Relaxed surfaces of YCa7Cu6O12Cl4 (Amm2)

Miller indices refer to the conventional cell with roughly a = 5.4 Å, b = 5.4 Å, c = 27.3 Å. A slab's termination, or an adsorbate's site, needn't be the most stable one. Unless it was free, the lattice is the bulk crystal's, which may come from another functional.

A (001) slab (7 Ca, 4 Cl, 6 Cu, 12 O and 1 Y atoms), relaxed in r2SCAN+rVV10 with the first 10 atoms held:
30
Lattice="5.4482 0 0 0 5.4482 0 0 0 26.9155" pbc="T T F"
Ca 2.724 0 11.89
Y 0 2.724 11.88
Cu 0 0 13.417
O 1.336 1.388 13.37
O 4.112 1.388 13.37
Cu 2.724 2.724 13.417
O 1.336 4.06 13.37
O 4.112 4.06 13.37
Ca 2.724 0 14.998
Ca 0 2.724 15.04
Cl 0 0 7.55
Cl 2.724 2.724 7.55
Ca 0 2.724 8.726
Ca 2.724 0 8.816
O 1.337 1.387 10.324
O 4.111 1.387 10.324
O 1.337 4.061 10.324
O 4.111 4.061 10.324
Cu 0 0 10.373
Cu 2.724 2.724 10.373
Cu 0 0 16.496
Cu 2.724 2.724 16.496
O 1.364 1.36 16.552
O 4.085 1.36 16.552
O 1.364 4.088 16.552
O 4.085 4.088 16.552
Ca 2.724 0 18.08
Ca 0 2.724 18.096
Cl 0 0 19.308
Cl 2.724 2.724 19.308

A (111) slab (21 Ca, 12 Cl, 18 Cu, 36 O and 3 Y atoms), relaxed in r2SCAN+rVV10 with the first 30 atoms held:
90
Lattice="7.705 0 0 -1.9262 13.7465 0 0 0 26.3898" pbc="T T F"
O 0 0.666 11.537
Cu 1.926 0.718 11.507
O 3.852 0.677 11.464
Cu 5.779 0.718 11.507
Cu 1.926 3.739 11.935
Cu 5.779 3.737 11.935
O 0 3.821 11.944
O 3.853 3.821 11.949
Cl 1.926 6.509 12.327
Cl 5.779 6.506 12.327
Ca 5.779 9.531 12.755
Ca 1.926 9.614 12.766
O -0.035 11.15 12.984
O 3.887 11.15 12.984
Ca 1.926 12.683 13.201
Y 5.779 12.673 13.199
O 1.89 0.402 13.408
O 5.815 0.402 13.408
Ca 3.852 2.014 13.636
Ca 0 2.055 13.642
O 1.929 3.551 13.854
O 5.776 3.551 13.854
Ca 0 5.073 14.069
Ca 3.852 5.057 14.067
Cl 0 8.215 14.514
Cl 3.852 8.216 14.514
Cu 0 10.938 14.899
O 1.926 10.875 14.925
Cu 3.852 10.938 14.899
O 5.779 10.885 14.857
Cu 1.912 1.201 7.657
Cu 5.793 1.202 7.657
O 3.852 0.975 7.778
O 0 1.105 7.777
Cu 5.782 4.345 8.116
Cu 1.923 4.35 8.115
O -0.002 4.383 8.225
O 3.855 4.372 8.211
Cl 1.927 7.26 8.504
Cl 5.777 7.325 8.502
O 0.081 11.512 9.101
O 3.771 11.513 9.101
Ca 1.926 9.97 9.177
Ca 5.779 10.038 9.187
Y 1.926 13.239 9.411
Ca 5.779 13.238 9.37
O 1.967 0.873 9.644
O 5.738 0.874 9.644
Ca 0.001 2.588 9.694
Ca 3.851 2.63 9.715
O 1.929 4.097 10.065
O 5.776 4.104 10.065
Ca 0 5.686 10.115
Ca 3.853 5.706 10.1
Cl 0 8.741 10.84
Cl 3.852 8.741 10.841
Cu 0.008 11.446 11.052
O 1.926 11.394 11.098
Cu 3.845 11.447 11.052
O 5.779 11.408 11.106
O 0 0.181 15.31
Cu 1.935 0.182 15.344
O 3.853 0.203 15.314
Cu 5.77 0.182 15.343
O 0 3.282 15.765
Cu 1.927 3.261 15.777
O 3.853 3.298 15.76
Cu 5.778 3.263 15.777
Cl 1.924 5.981 16.01
Cl 5.781 5.985 16.015
Ca 1.926 8.914 16.792
Ca 5.779 8.981 16.799
O 0.043 10.607 16.759
O 3.809 10.608 16.759
Y 1.926 12.054 16.952
Ca 5.779 12.07 16.996
Ca 0 1.501 17.302
Ca 3.853 1.541 17.325
O 0.083 13.686 17.253
O 3.77 13.686 17.253
Ca 3.853 4.689 17.645
O 1.923 3.219 17.737
O 5.782 3.218 17.738
Ca -0.001 4.674 17.652
Cl 0.01 7.447 18.379
Cl 3.843 7.448 18.378
O 5.778 10.446 18.606
O 1.926 10.563 18.605
Cu -0.013 10.422 18.761
Cu 3.865 10.422 18.761

A (113) slab (21 Ca, 12 Cl, 18 Cu, 36 O and 3 Y atoms, net moment 0.1 μB), relaxed in r2SCAN+rVV10 with the first 32 atoms held:
90
Lattice="7.705 0 0 1.9262 14.7868 0 0 0 25.9383" pbc="T T F"
O 3.816 13.153 11.196
O 7.742 13.153 11.196
Cl 1.926 4.546 11.727
Cl 5.779 4.543 11.726
O 1.926 9.626 11.754
O 5.779 9.599 11.818
Cu 3.852 9.667 11.809
Cu 7.705 9.667 11.809
Ca 1.926 14.69 11.849
Ca 5.779 14.652 11.833
O 1.929 1.294 12.439
O 5.776 1.294 12.439
Ca 5.779 7.355 12.92
O 1.926 12.414 12.935
Ca 3.852 2.694 13.034
Ca 7.705 2.708 13.04
Ca 1.926 7.432 12.953
Cu 3.852 12.443 12.988
O 5.779 12.386 13.003
Cu 7.705 12.443 12.988
O 3.887 8.86 13.559
O 7.67 8.86 13.559
Cu 1.926 0.463 14.179
O 3.852 0.542 14.21
Cu 5.779 0.465 14.18
O 7.705 0.54 14.215
Ca 1.926 10.286 14.164
Y 5.779 10.276 14.16
Cl 3.852 5.631 14.281
Cl 7.705 5.63 14.28
O 3.889 11.647 14.742
O 7.668 11.647 14.742
O 1.93 0.196 7.838
Cl 1.922 6.204 8.243
Cu 3.871 11.043 8.192
Cu 7.687 11.042 8.19
Cl 5.769 6.088 8.286
O 5.779 10.832 8.288
Ca 3.695 1.338 8.441
Ca 7.86 1.302 8.45
O 1.927 10.93 8.362
O 5.789 2.658 8.795
O 1.918 2.964 8.935
Cu 3.875 13.945 9.337
Ca 1.923 8.837 9.444
Cu 7.694 13.953 9.399
Ca 7.716 4.336 9.458
Ca 3.811 4.358 9.478
Ca 5.78 8.878 9.474
O 1.871 13.962 9.524
O 5.84 14.064 9.535
O 3.823 10.272 10.033
O 7.737 10.277 10.037
Y 1.925 11.823 10.494
Ca 5.784 11.816 10.494
Cu 5.776 2.003 10.587
Cu 1.926 2.106 10.661
O 3.849 2.139 10.706
O 7.707 2.102 10.7
Cl 3.842 7.116 10.848
Cl 7.71 7.118 10.837
Cl 1.826 3.056 15.401
Cl 5.886 3.07 15.414
O 5.796 8.036 15.395
Cu 3.852 8.105 15.396
Cu 7.691 8.172 15.424
O 1.887 8.019 15.457
Ca 1.91 13.071 15.463
Ca 5.794 13.149 15.495
O 3.857 14.632 15.959
O 7.702 14.632 15.956
Ca 2.146 5.75 16.412
Ca 5.536 5.827 16.443
O 1.938 10.86 16.402
O 5.777 10.869 16.365
Ca 7.706 1.088 16.474
Ca 3.854 1.21 16.538
Cu 7.704 10.818 16.515
Cu 3.864 11.009 16.58
O 3.805 7.24 17.128
Y 2.09 8.975 17.622
Ca 5.64 8.987 17.737
O 1.925 13.983 17.699
O 5.781 14.051 17.723
Cu 3.856 13.846 17.797
Cu 7.702 13.871 17.809
Cl 3.853 4.046 17.86
O 7.758 9.549 17.904
Cl 7.732 6.351 17.999
O 3.792 10.068 18.205

A (111) slab (21 Ca, 12 Cl, 18 Cu, 36 O and 3 Y atoms), relaxed in r2SCAN+rVV10 with the first 30 atoms held:
90
Lattice="7.705 0 0 -1.9262 13.7465 0 0 0 26.3459" pbc="T T F"
Cu 1.926 3.739 11.465
Cu 5.779 3.737 11.464
O 0 3.821 11.474
O 3.853 3.821 11.479
Cl 1.926 6.509 11.857
Cl 5.779 6.506 11.856
Ca 5.779 9.531 12.285
Ca 1.926 9.614 12.296
O -0.035 11.15 12.514
O 3.887 11.15 12.514
Ca 1.926 12.683 12.731
Y 5.779 12.673 12.729
O 1.89 0.402 12.938
O 5.815 0.402 12.938
Ca 3.852 2.014 13.166
Ca 0 2.055 13.172
O 1.929 3.551 13.384
O 5.776 3.551 13.383
Ca 0 5.073 13.599
Ca 3.852 5.057 13.597
Cl 0 8.215 14.044
Cl 3.852 8.216 14.044
Cu 0 10.938 14.429
Cu 3.852 10.938 14.429
O 5.779 10.885 14.386
O 1.926 10.875 14.455
O 0 0.137 14.809
O 3.853 0.127 14.881
Cu 1.926 0.178 14.852
Cu 5.779 0.178 14.852
Cu 1.926 4.317 7.637
Cu 5.779 4.313 7.637
O -0.001 4.235 7.75
O 3.854 4.255 7.749
Cl 1.924 7.23 7.991
Cl 5.78 7.291 7.997
O 0.081 11.455 8.592
O 3.771 11.456 8.592
Ca 1.926 9.918 8.679
Ca 5.779 9.985 8.701
Ca 5.78 13.167 9.01
O 2.025 0.777 9.065
O 5.681 0.779 9.065
Y 1.927 13.131 9.101
Ca 0.001 2.636 9.378
Ca 3.852 2.637 9.362
O 1.921 4.08 9.606
O 5.784 4.085 9.606
Ca 0 5.68 9.621
Ca 3.852 5.68 9.622
Cl 0.005 8.724 10.352
Cl 3.847 8.724 10.351
Cu -0.002 11.399 10.574
O 1.926 11.413 10.598
Cu 3.854 11.398 10.574
O 5.779 11.4 10.596
O 0 0.631 11.015
O 3.853 0.625 11.018
Cu 1.928 0.688 11.006
Cu 5.778 0.688 11.006
Cu 1.927 3.233 15.315
Cu 5.778 3.234 15.315
O 0 3.29 15.275
O 3.853 3.285 15.271
Cl 1.926 5.976 15.512
Cl 5.779 5.979 15.515
Ca 1.926 8.926 16.277
Ca 5.779 8.971 16.283
O 0.041 10.63 16.305
O 3.811 10.631 16.306
Y 1.926 12.098 16.663
Ca 5.779 12.108 16.653
O 0.027 13.688 16.706
O 3.825 13.688 16.706
Ca 0 1.456 16.99
Ca 3.852 1.5 17.004
Ca -0.001 4.652 17.174
Ca 3.853 4.671 17.165
O 1.932 3.223 17.261
O 5.773 3.223 17.261
Cl 0.005 7.443 17.861
Cl 3.847 7.448 17.863
O 5.779 10.302 18.127
O 1.926 10.369 18.115
Cu -0.018 10.353 18.274
Cu 3.87 10.353 18.274
O 1.926 13.473 18.529
O 5.779 13.57 18.591
Cu -0.02 13.388 18.681
Cu 3.872 13.388 18.681

A (215) slab (35 Ca, 20 Cl, 30 Cu, 60 O and 5 Y atoms, net moment 1 μB), relaxed in r2SCAN+rVV10 with the first 57 atoms held:
150
Lattice="12.1826 0 0 0 14.9117 0 0 0 26.2996" pbc="T T F"
Cu 7.31 14.204 11.119
Cl 3.655 11.15 11.151
Ca 0 7.867 11.286
O 4.275 6.113 11.368
O 10.388 6.13 11.408
O 6.666 2.86 11.512
Ca 8.528 4.463 11.474
Ca 4.873 1.091 11.649
O 0.598 2.879 11.554
O 3.043 14.375 11.71
O 9.136 14.376 11.712
Ca 1.218 12.738 11.775
Cu 6.091 6.321 11.978
Cl 9.746 9.329 11.966
Cu 2.437 3.07 12.098
Cu 10.964 14.699 12.232
Cl 7.31 11.651 12.262
Ca 3.655 8.288 12.432
O 1.794 6.619 12.5
O 7.908 6.637 12.54
O 4.276 3.348 12.603
O 10.39 3.367 12.645
Y 0 4.97 12.582
Ca 8.528 1.627 12.744
O 0.61 14.872 12.82
O 6.703 14.873 12.823
Ca 4.873 13.221 12.894
Cu 9.746 6.819 13.09
Cl 1.218 9.826 13.079
Cu 6.091 3.568 13.21
Cu 2.437 0.288 13.343
Cl 10.964 12.146 13.375
Ca 7.31 8.862 13.51
O 5.515 7.126 13.632
O 11.584 7.108 13.592
O 1.793 3.855 13.736
Ca 3.655 5.459 13.698
O 7.907 3.874 13.778
O 4.263 0.46 13.936
O 10.353 0.458 13.933
Ca 0 2.087 13.873
Ca 8.528 13.733 13.999
Cu 1.218 7.317 14.202
Cl 4.873 10.325 14.19
Cu 9.746 4.066 14.322
Cu 6.091 0.783 14.456
Cl 2.437 12.646 14.486
O 9.104 7.614 14.724
Ca 10.964 9.284 14.656
O 11.585 4.343 14.827
Y 7.31 5.966 14.806
O 3.035 7.632 14.764
O 5.517 4.362 14.869
O 1.83 0.957 15.047
O 7.92 0.955 15.044
Ca 3.655 2.622 14.968
Ca 0 14.217 15.118
Cu 0.393 0.317 7.688
O 11.085 14.042 7.709
Cl 4.888 9.593 7.772
Cu 10.083 12.513 7.754
O 8.208 1.489 8.234
O 11.699 4.491 8.155
O 1.831 1.288 8.25
O 5.512 4.863 8.299
Ca 1.022 6.204 8.26
Cl 8.86 10.836 8.304
Y 9.846 3.076 8.383
O 4.628 12.912 8.447
Ca 6.273 14.745 8.427
Ca 2.937 11.47 8.525
Cu 3.625 1.362 8.698
Cu 7.264 4.887 8.667
Cl 10.957 7.825 8.681
Cu 0.207 13.233 8.863
Ca 4.815 6.834 9.094
Ca 1.194 3.279 9.22
O 9.07 4.981 9.174
O 2.886 5.118 9.163
O 5.385 1.748 9.337
O 11.42 1.82 9.333
Ca 9.727 0.103 9.435
O 7.902 13.454 9.482
Cl 2.334 8.35 9.606
Ca 6.237 11.749 9.551
O 1.932 13.195 9.586
Cu 10.939 5.367 9.703
Cu 7.316 2.157 9.794
Cl 0.003 10.84 9.926
Cu 3.753 13.756 9.954
Y 4.745 3.88 10.117
O 6.76 5.805 10.34
Ca 8.599 7.255 10.269
O 0.536 5.68 10.41
Ca 1.258 0.582 10.508
O 3.028 2.361 10.485
O 9.127 2.386 10.484
O 11.523 13.828 10.643
O 5.502 13.904 10.68
Cl 6.258 8.9 10.76
Ca 9.766 12.197 10.79
Cu 2.414 5.809 10.867
Cu 10.961 2.533 11.037
Cl 8.444 10.885 15.221
Cu 4.87 7.853 15.289
Cu 1.241 4.596 15.406
Cu 9.772 1.277 15.576
Ca 2.413 9.932 15.624
Cl 5.963 13.143 15.637
O 6.708 8.065 15.721
O 0.667 8.175 15.806
O 3.069 4.795 15.91
O 9.075 4.816 15.893
O 5.433 1.349 16.1
O 11.63 1.414 16.051
Ca 10.993 6.517 16.094
Ca 3.558 14.742 16.202
Ca 7.375 3.082 16.373
Cl 0.001 11.19 16.447
Cu 8.463 8.276 16.479
Cu 4.844 5.023 16.594
Cu 1.235 1.75 16.724
Cl 9.861 13.595 16.813
O 4.264 8.637 16.915
O 10.323 8.786 16.888
Ca 6.009 10.385 16.864
O 0.78 5.395 17.038
O 6.728 5.46 17.024
Y 2.467 6.995 17.011
O 3.109 2.068 17.222
Ca 10.996 3.763 17.206
O 9.307 1.897 17.303
Ca 7.436 0.244 17.363
Cu 8.521 5.603 17.592
Cu 12.075 8.715 17.586
Cu 4.893 2.074 17.775
Ca 9.314 10.601 17.838
Cl 1.198 14.143 17.755
O 7.591 9.155 17.936
Cl 3.658 11.587 17.916
Ca 5.906 7.352 17.996
O 10.188 5.692 18.085
O 4.016 5.844 18.108
Ca 11.173 0.847 18.194
Ca 2.279 3.963 18.164
O 6.569 2.058 18.297
O 0.436 2.572 18.261
O 1.484 8.4 18.449
Cu 2.494 9.886 18.464
Cl 7.337 12.39 18.655

A (213) slab (35 Ca, 20 Cl, 30 Cu, 60 O and 5 Y atoms, net moment 2.4 μB), relaxed in r2SCAN+rVV10 with the first 55 atoms held:
150
Lattice="12.1826 0 0 4.8731 14.093 0 0 0 26.9532" pbc="T T F"
O 3.08 0.928 11.428
O 9.149 0.916 11.383
Y 4.873 2.521 11.618
Cu 12.183 11.87 11.631
Cl 2.437 6.922 11.698
O 6.668 4.162 11.797
O 12.781 4.174 11.84
Cu 10.964 1.037 12.017
Ca 8.528 5.821 11.994
Ca 6.091 10.319 12.047
O 7.916 11.945 12.241
O 14.009 11.946 12.244
Cu 2.437 4.266 12.411
Cl 12.183 9.168 12.356
Ca 9.746 13.563 12.438
O 0.598 1.25 12.627
O 6.666 1.238 12.582
Ca 8.528 2.827 12.798
Cu 15.837 12.183 12.808
Cl 6.091 7.237 12.875
O 4.275 4.472 12.952
O 10.388 4.484 12.995
Ca 12.183 6.218 13.149
Cu 2.437 1.353 13.193
Ca 9.746 10.619 13.228
O 5.483 12.261 13.416
O 11.576 12.262 13.419
Cl 3.655 9.481 13.534
Cu 6.091 4.582 13.588
Ca 13.401 13.919 13.604
O 4.276 1.548 13.736
O 10.39 1.56 13.781
Y 12.183 3.153 13.972
Cu 7.31 12.502 13.984
Cl 9.746 7.554 14.051
O 1.794 4.794 14.15
O 7.908 4.805 14.193
Ca 3.655 6.453 14.347
Cu 6.091 1.669 14.37
Ca 13.401 10.95 14.401
O 9.136 12.578 14.597
O 15.226 12.577 14.594
Cl 7.31 9.8 14.709
Ca 12.183 0.102 14.791
Cu 9.746 4.898 14.764
O 1.793 1.869 14.935
O 7.907 1.881 14.98
Ca 3.655 3.459 15.151
Cl 13.401 7.869 15.228
Cu 10.964 12.815 15.161
O 5.515 5.116 15.348
O 11.584 5.104 15.306
Cu 9.746 1.985 15.547
Ca 7.31 6.85 15.502
Ca 4.873 11.251 15.581
O 11.063 1.347 7.592
Cl 9.679 7.85 7.636
Cu 12.368 2.624 7.892
Ca 7.841 12.569 7.878
O 9.501 14.033 7.969
Ca 6.263 1.705 8.224
Cu 14.596 10.325 8.183
Cu 0.261 0.317 8.328
O 8.141 3.204 8.346
Cl 3.621 5.886 8.263
O 15.601 11.798 8.327
O 1.757 3.344 8.469
Cl 13.397 8.577 8.501
Ca 9.512 5.071 8.584
O 9.275 10.945 8.736
Cu 3.611 3.394 8.809
Ca 7.582 9.186 8.876
O 7.957 0.303 9.091
Ca 11.043 12.735 9.087
O 6.781 14.073 9.139
Y 9.719 1.896 9.244
O 11.326 3.738 9.249
Cu 4.971 11.446 9.174
Cl 7.253 6.376 9.444
O 5.415 3.364 9.523
Cu 3.738 0.496 9.597
Ca 13.481 5.2 9.595
Ca 11.038 9.639 9.713
O 6.761 11.166 9.717
O 12.762 11.29 9.917
Cu 7.295 3.695 10.005
Cl 4.919 8.669 10.009
Ca 14.568 12.91 10.042
O 11.511 0.596 10.285
O 5.5 0.596 10.36
Ca 1.309 2.184 10.48
Cl 11.062 6.677 10.499
Cu 8.56 11.507 10.453
O 3.088 3.834 10.739
O 9.104 3.956 10.678
Ca 4.842 5.581 10.69
Cu 7.338 0.732 10.86
Ca 14.621 9.923 11.013
O 4.253 11.614 11.082
O 10.353 11.632 11.105
Cu 10.955 4.031 11.168
Ca 6.054 13.313 11.23
Cl 8.618 8.843 11.316
O 6.688 12.803 15.786
O 12.79 12.862 15.778
Cu 13.369 5.303 15.904
Cl 10.912 10.069 15.851
Ca 3.681 0.464 16.086
O 11.613 2.108 16.054
O 5.508 2.164 16.061
Y 7.24 3.645 16.349
O 3.014 5.419 16.414
Cl 4.844 8.273 16.388
Cu 14.63 13.1 16.358
O 9.225 5.647 16.503
Cu 1.225 2.308 16.749
Ca 11.005 7.258 16.739
Ca 8.524 11.532 16.671
O 10.351 13.096 16.902
O 16.508 13.087 16.859
Cl 14.629 10.414 16.965
Cu 4.784 5.492 17.134
O 9.168 2.496 17.251
O 3.099 2.685 17.337
O 6.637 5.908 17.546
Ca 7.4 0.68 17.622
Ca 10.91 4.159 17.557
O 12.855 5.88 17.675
Cu 6.1 13.314 17.659
Ca 14.527 7.654 17.859
Cl 8.222 8.661 17.877
Ca 12.227 11.815 17.932
Cu 4.85 2.716 18.002
O 7.973 13.295 17.994
Ca 11.114 1.073 18.226
O 14.147 13.441 18.171
Cu 8.345 5.631 18.293
O 6.649 2.751 18.402
O 12.704 2.996 18.365
Y 2.247 4.421 18.404
Cu 9.683 13.43 18.682
O 3.861 6.104 18.766
Cl 12.188 8.911 18.759
Ca 5.731 7.412 18.931
Ca 15.84 12.131 18.974
Cu 8.105 3.528 19.192
O 11.365 13.385 19.223
O 5.122 13.668 19.21
O 9.524 4.688 19.31
Cl 4.118 9.435 19.747

A (013) slab (21 Ca, 12 Cl, 18 Cu, 36 O and 3 Y atoms, net moment 1.4 μB), relaxed in r2SCAN+rVV10 with the first 34 atoms held:
90
Lattice="5.4482 0 0 0 15.8758 0 0 0 29.3128" pbc="T T F"
Ca 0 0.09 12.035
Cu 0 5.47 11.983
O 1.336 2.21 12.321
O 4.112 2.21 12.321
Ca 2.724 4.192 12.749
Cu 2.724 14.742 12.77
Cl 2.724 9.229 12.903
O 1.337 6.234 13.141
O 4.111 6.234 13.141
Ca 0 8.324 13.446
Cu 0 2.884 13.535
Ca 0 13.353 13.604
O 1.364 15.373 13.982
O 4.084 15.373 13.982
Cl 2.724 12.343 14.21
Ca 2.724 1.528 14.349
Cu 2.724 6.872 14.318
O 1.336 3.639 14.701
O 4.112 3.639 14.701
Cu 0 0.27 15.104
Y 0 5.603 15.08
Cl 0 10.632 15.238
O 1.337 7.611 15.434
O 4.111 7.611 15.434
Ca 2.724 9.655 15.825
Cu 2.724 4.286 15.871
Ca 2.724 14.769 15.931
O 1.364 0.897 16.314
O 4.084 0.897 16.314
Cl 0 13.748 16.544
Ca 0 2.895 16.706
Cu 0 8.274 16.653
O 1.336 5.014 16.992
O 4.112 5.014 16.992
Cl 1.851 10.212 7.056
O 3.877 15.493 7.908
Ca 2.824 1.646 8.168
Cl 2.765 6.615 8.332
Cu 2.848 11.597 8.327
O 1.365 3.376 8.641
O 4.16 3.385 8.646
Ca 0.035 5.291 8.693
Cu 5.302 0.026 8.887
Ca 0.109 10.716 9.075
O 4.069 12.307 9.515
O 1.431 12.447 9.518
Cu 2.751 4.133 9.637
Ca 2.764 14.507 9.615
O 1.366 0.665 9.871
O 4.138 0.849 10.191
Y 0.041 2.748 10.32
Cl 0.024 7.999 10.379
Cu 0.016 13.29 10.449
O 1.361 4.861 10.783
O 4.116 4.858 10.784
Ca 2.734 6.784 11.107
Cu 2.713 1.434 11.228
Ca 2.734 12.008 11.413
O 4.084 13.964 11.643
O 1.336 13.962 11.696
Cl 0.018 10.913 11.996
Ca 2.723 7.024 17.44
Cu 2.735 1.653 17.455
Cl 2.751 12.058 17.459
O 4.066 9.058 17.714
O 1.334 9.048 17.824
Ca 0.021 11.075 18.001
Cu 5.416 5.746 18.177
Ca 0.017 0.311 18.34
O 1.364 2.257 18.645
O 4.127 2.255 18.649
Cu 2.762 9.699 18.993
Ca 2.728 4.422 19.059
Cl 2.753 14.97 19.051
O 1.34 6.397 19.206
O 4.125 6.68 19.601
Cu 0.029 3.018 19.771
Y 0.085 8.494 19.784
O 4.209 10.487 19.928
O 1.351 10.666 19.932
Ca 2.869 12.257 20.374
Cu 2.611 7.23 20.572
Ca 2.769 1.911 20.671
O 1.385 3.744 20.78
O 4.143 3.79 20.756
Cl 0.037 0.502 21.098
Ca 0.118 5.525 21.235
Cu 0.173 11.402 21.15
O 1.073 7.654 21.472
Cl 4.58 12.75 22.408

A (124) slab (35 Ca, 20 Cl, 30 Cu, 60 O and 5 Y atoms, net moment 1.1 μB), relaxed in r2SCAN+rVV10 with the first 55 atoms held:
150
Lattice="12.1826 0 0 3.6548 14.4569 0 0 0 26.6515" pbc="T T F"
Cu 12.183 2.272 11.295
Cu 7.31 13.446 11.413
Cu 10.964 10.195 11.543
Ca 6.091 3.782 11.835
Cl 2.437 7.195 11.763
O 1.827 2.144 11.899
O 7.916 2.145 11.895
Ca 9.746 0.517 11.96
Ca 4.873 11.598 12.046
O 9.125 13.184 12.004
O 15.194 13.2 11.96
Ca 8.528 8.19 12.12
O 6.733 9.931 12.108
O 12.803 9.946 12.066
Cl 12.183 4.906 12.238
Cu 3.655 1.859 12.441
Cu 10.964 13.035 12.56
Cu 14.619 9.785 12.691
Cl 6.091 6.786 12.911
O 5.483 1.735 13.041
O 11.576 1.734 13.044
Ca 9.746 3.386 12.988
Ca 1.218 0.067 13.093
O 6.735 12.782 13.129
O 12.803 12.797 13.085
O 10.322 9.528 13.234
Y 8.528 11.178 13.189
Ca 12.183 7.858 13.295
O 4.253 9.513 13.275
Cl 3.655 4.493 13.384
Cu 7.31 1.451 13.589
Cu 14.619 12.625 13.707
Cu 6.091 9.374 13.837
Ca 1.218 2.961 14.129
Cl 9.746 6.374 14.057
O 3.043 1.324 14.189
O 9.136 1.323 14.193
Ca 12.183 10.777 14.34
O 4.252 12.363 14.298
O 10.32 12.379 14.254
Ca 8.528 14.152 14.254
Ca 3.655 7.369 14.414
O 7.93 9.125 14.36
O 14.043 9.11 14.401
Cl 7.31 4.085 14.532
Cu 10.964 1.038 14.735
Cu 6.091 12.214 14.854
Cu 9.746 8.964 14.985
Cl 13.401 5.965 15.205
O 0.61 0.914 15.335
O 6.703 0.912 15.338
Ca 4.873 2.565 15.282
O 7.93 11.976 15.379
O 14.045 11.96 15.423
Ca 12.183 13.703 15.387
Cl 9.658 6.594 7.692
O 3.461 2.679 8.014
Cu 2.455 4.155 7.992
O 10.928 13.359 8.019
Cu 12.243 11.891 8.214
Cu 9.29 14.192 8.304
Cl 3.549 8.571 8.41
O 9.442 3.339 8.543
Cl 13.395 5.826 8.494
O 4.567 14.309 8.545
Ca 7.7 4.765 8.557
Ca 11.124 1.579 8.655
O 8.02 11.241 8.751
Y 6.188 12.694 8.806
Ca 9.48 9.311 8.855
O 13.851 11.164 8.863
Cu 4.996 2.823 8.95
Cu 12.348 14.115 8.963
Cu 3.546 10.967 9.137
O 7.814 14.145 9.474
Ca 2.39 1.381 9.573
O 6.746 2.934 9.612
O 12.742 2.928 9.606
Ca 11.026 4.636 9.595
Cl 7.22 7.969 9.583
O 11.372 10.545 9.647
Ca 13.392 9.089 9.773
O 5.383 10.94 9.804
O 14.018 14.208 9.81
Cl 4.918 5.529 9.895
Ca 9.802 12.223 9.896
Cu 8.608 2.587 10.094
Cu 3.715 13.785 10.167
Cu 7.263 10.538 10.354
Cl 11.034 7.548 10.624
O 4.245 2.546 10.77
O 10.363 2.545 10.843
Ca 2.445 4.272 10.832
Ca 6.143 0.891 10.901
Ca 4.808 8.679 10.86
Y 13.498 12.041 10.9
O 5.517 13.609 10.857
O 11.561 13.603 10.886
O 2.998 10.382 11.03
Cl 8.567 5.275 11.141
O 9.079 10.259 11.055
Y 3.638 10.367 15.469
Ca 7.319 6.974 15.581
O 5.446 8.72 15.568
O 11.556 8.837 15.556
Cl 10.953 3.68 15.777
Cu 2.469 0.649 15.904
Cu 9.775 11.755 15.979
Cu 13.368 8.459 16.088
Cl 4.888 5.436 16.314
O 10.316 0.586 16.415
O 4.351 0.652 16.424
Ca 8.551 2.159 16.358
O 5.409 11.598 16.483
O 11.606 11.71 16.509
O 9.1 8.207 16.598
O 3.041 8.285 16.555
Cl 2.514 3.26 16.796
Ca 7.312 9.874 16.772
Ca 3.711 13.335 16.82
Cu 6.107 0.282 17.079
Cu 13.365 11.412 17.191
Cu 4.798 8.133 17.333
Ca 10.944 6.237 17.497
O 7.962 0.085 17.609
Ca 12.323 1.764 17.612
O 1.989 0.123 17.662
Ca 2.357 6.113 17.735
Y 10.981 9.408 17.734
O 3.058 10.99 17.651
O 9.319 11.068 17.667
Ca 7.345 12.695 17.718
Cl 8.276 4.755 17.809
O 6.685 7.662 17.775
O 12.81 7.761 17.786
Cu 9.751 0.032 18.155
Cu 4.853 10.905 18.225
Cu 8.451 7.757 18.368
Ca 3.777 1.231 18.576
Ca 10.838 12.589 18.634
O 8.976 14.022 18.649
O 11.427 0.028 18.668
O 12.527 10.667 18.736
O 6.523 10.851 18.721
Ca 14.408 9.158 18.751
Cl 12.458 4.455 18.91
Ca 5.74 6.014 18.933
O 3.916 7.311 18.853
O 10.149 7.758 18.925
Cl 4.756 3.567 19.559
